Relaxed structures: CdBr2 on GaGeTe

In the stack, the two sheets are strained by up to about 3% to share a cell.

The stack (Br14Cd7Ga14Ge14Te14), relaxed in r2SCAN+rVV10:
63
Lattice="10.6274 0 0 5.3137 9.2036 0 0 0 29.055" pbc="T T F"
Te 4.555 0.877 6.987
Te 11.387 2.192 6.986
Te 7.592 3.506 6.987
Te 3.796 4.821 6.986
Te 10.628 6.136 6.986
Te 6.832 7.451 6.987
Te 13.664 8.765 6.987
Ga 2.278 0.439 8.263
Ga 9.11 1.753 8.263
Ga 5.314 3.068 8.263
Ga 12.146 4.383 8.263
Ga 8.351 5.698 8.263
Ga 4.555 7.012 8.263
Ga 11.387 8.327 8.263
Ge 2.278 0.439 10.681
Ge 9.109 1.753 10.681
Ge 5.314 3.068 10.681
Ge 12.146 4.383 10.682
Ge 8.351 5.698 10.681
Ge 4.555 7.012 10.681
Ge 11.387 8.328 10.681
Ge 0 0 11.488
Ge 6.832 1.315 11.488
Ge 3.038 2.63 11.488
Ge 9.868 3.943 11.487
Ge 6.074 5.259 11.488
Ge 12.905 6.575 11.487
Ge 9.109 7.89 11.488
Ga 0 -0.001 13.909
Ga 6.831 1.315 13.907
Ga 3.038 2.63 13.907
Ga 9.867 3.941 13.905
Ga 6.075 5.26 13.908
Ga 12.907 6.576 13.905
Ga 9.106 7.892 13.907
Te 4.553 0.878 15.19
Te 11.395 2.192 15.182
Te 7.593 3.501 15.188
Te 3.798 4.827 15.182
Te 10.624 6.134 15.165
Te 6.83 7.448 15.192
Te 13.66 8.77 15.188
Br 6.388 1.047 18.909
Br 10.168 2.363 18.92
Br 3.342 3.665 18.919
Br 7.14 4.998 18.913
Br 10.944 6.309 18.939
Br 14.739 7.614 18.912
Br 7.903 8.939 18.91
Cd 0.309 0.168 20.48
Cd 4.104 1.483 20.478
Cd 7.899 2.799 20.478
Cd 11.695 4.112 20.484
Cd 4.863 5.43 20.48
Cd 8.656 6.744 20.482
Cd 12.455 8.06 20.481
Br 8.66 0.606 22.041
Br 1.825 1.922 22.041
Br 5.624 3.238 22.039
Br 9.418 4.552 22.041
Br 13.216 5.867 22.042
Br 6.383 7.183 22.042
Br 10.177 8.499 22.041
